Relaxed structures: K0.5Ag0.5NbO3/K0.5Ag0.5TaO3 on AgNbO3(001)

Each layer is strained to the substrate's lattice, and an alloy is one ordered cell. In a superlattice, the layers' middles were held while the interfaces relaxed.

Bulk K0.5Ag0.5TaO3, strained in its (001) plane, started from a⁻a⁻c⁺ tilts (K0.5Ag0.5TaO3), relaxed in r2SCAN:
{"group": "P2_1/m", "cell": {"a": 5.555, "b": 7.972, "c": 5.555, "beta": 90.0}, "sites": [["Ag", "2e", 0.0016, 0.75, 0.4984], ["K", "2e", 0.4978, 0.25, 0.0022], ["O", "2e", 0.0137, 0.75, 0.0212], ["O", "2e", 0.4785, 0.75, 0.4865], ["O", "4f", 0.2344, 0.0181, 0.2656], ["O", "4f", 0.2661, 0.0001, 0.7661], ["Ta", "2a", 0, 0, 0], ["Ta", "2d", 0.5, 0, 0.5]]}

Bulk K0.5Ag0.5TaO3, strained in its (001) plane, started from a⁻a⁻c⁻ tilts (K0.5Ag0.5TaO3), relaxed in r2SCAN:
{"group": "P2/c", "cell": {"a": 5.555, "b": 5.555, "c": 7.987, "beta": 90.01}, "sites": [["Ag", "2f", 0.5, 0, 0.75], ["K", "2e", 0, 0.5, 0.75], ["O", "2e", 0, 0.0003, 0.25], ["O", "2f", 0.5, 0.4997, 0.25], ["O", "4g", 0.2342, 0.2658, 0.9999], ["O", "4g", 0.2653, 0.2347, 0.5002], ["Ta", "2a", 0, 0, 0], ["Ta", "2b", 0.5, 0.5, 0]]}

A superlattice of the two layers (12 Ag, 12 K, 11 Nb, 72 O and 13 Ta atoms), relaxed in r2SCAN:
120
Lattice="5.555 0 0 0 5.555 0 0 0 47.8542" pbc="T T T"
O 4.066 1.285 0.004
Ta 2.78 2.772 0.001
O 1.495 4.27 0.004
Nb 0.004 5.551 0.001
O 4.268 4.065 0.169
O 0.092 0.143 1.998
O 2.636 2.685 1.994
Ag 0.016 2.759 2.007
K 2.799 5.534 1.999
O 4.28 4.052 3.809
O 4.058 1.275 3.992
Nb 2.781 2.775 3.99
O 1.503 4.274 3.991
Nb 0.002 5.551 3.99
O 1.282 1.496 4.172
K 2.759 0.018 5.985
Ag 5.543 2.789 5.987
O 2.932 2.871 5.985
O 5.462 5.4 5.986
O 1.278 1.5 7.794
Nb 0 0 7.98
O 4.054 1.277 7.98
Nb 2.777 2.777 7.98
O 1.501 4.278 7.98
O 4.277 4.055 8.167
O 0.095 0.154 9.975
O 2.623 2.682 9.975
Ag 0.013 2.764 9.975
K 2.797 5.535 9.975
O 4.277 4.055 11.784
Nb 0 0 11.97
O 4.054 1.277 11.97
Nb 2.777 2.777 11.97
O 1.501 4.278 11.97
O 1.278 1.5 12.157
K 2.758 0.02 13.965
Ag 5.542 2.791 13.965
O 2.932 2.873 13.965
O 5.46 5.401 13.965
O 1.274 1.501 15.775
O 4.051 1.273 15.96
Nb 2.777 2.776 15.96
O 1.502 4.279 15.96
Nb 5.554 5.554 15.96
O 4.279 4.051 16.145
O 0.09 0.15 17.955
O 2.626 2.683 17.955
Ag 0.009 2.762 17.954
K 2.795 5.534 17.956
O 4.271 4.056 19.773
O 4.054 1.278 19.95
O 1.495 4.273 19.947
Nb 2.773 2.774 19.951
Nb 5.552 5.552 19.951
O 1.277 1.495 20.125
K 2.758 0.013 21.94
Ag 5.532 2.779 21.925
O 2.911 2.862 21.945
O 5.467 5.412 21.945
O 1.295 1.476 23.778
O 4.069 1.29 23.934
Ta 2.775 2.774 23.939
O 1.482 4.257 23.937
Ta 5.552 5.55 23.938
O 4.256 4.07 24.096
O 0.078 0.123 25.931
O 2.651 2.694 25.931
Ag 0.007 2.763 25.928
K 2.789 5.539 25.931
O 4.25 4.079 27.775
O 4.076 1.298 27.923
Ta 2.776 2.775 27.924
O 1.476 4.253 27.923
Ta 5.554 5.553 27.924
O 1.302 1.472 28.073
K 2.764 0.012 29.917
Ag 5.545 2.786 29.916
O 2.897 2.853 29.917
O 5.477 5.435 29.917
O 1.302 1.475 31.766
Ta 0 0 31.91
O 4.077 1.299 31.911
Ta 2.777 2.777 31.91
O 1.478 4.256 31.909
O 4.253 4.08 32.055
O 0.076 0.118 33.903
O 2.658 2.702 33.903
Ag 0.009 2.769 33.903
K 2.79 5.543 33.903
O 4.253 4.08 35.752
Ta 0 0 35.896
O 4.077 1.299 35.895
Ta 2.777 2.777 35.896
O 1.478 4.256 35.897
O 1.302 1.475 36.041
K 2.765 0.012 37.889
Ag 5.546 2.786 37.889
O 2.897 2.853 37.889
O 5.479 5.437 37.889
O 1.305 1.473 39.737
O 4.079 1.299 39.884
Ta 2.779 2.776 39.883
O 1.479 4.254 39.883
Ta 0.001 5.554 39.883
O 4.253 4.08 40.029
O 0.081 0.12 41.875
O 2.658 2.698 41.877
Ag 0.013 2.766 41.878
K 2.793 5.54 41.875
O 4.259 4.074 43.716
O 4.078 1.294 43.871
Ta 2.782 2.775 43.869
O 1.485 4.255 43.871
Ta 0.003 5.552 43.868
O 1.304 1.474 44.022
K 2.767 0.012 45.865
Ag 5.55 2.787 45.872
O 2.911 2.858 45.864
O 5.475 5.421 45.86
O 1.288 1.491 47.688
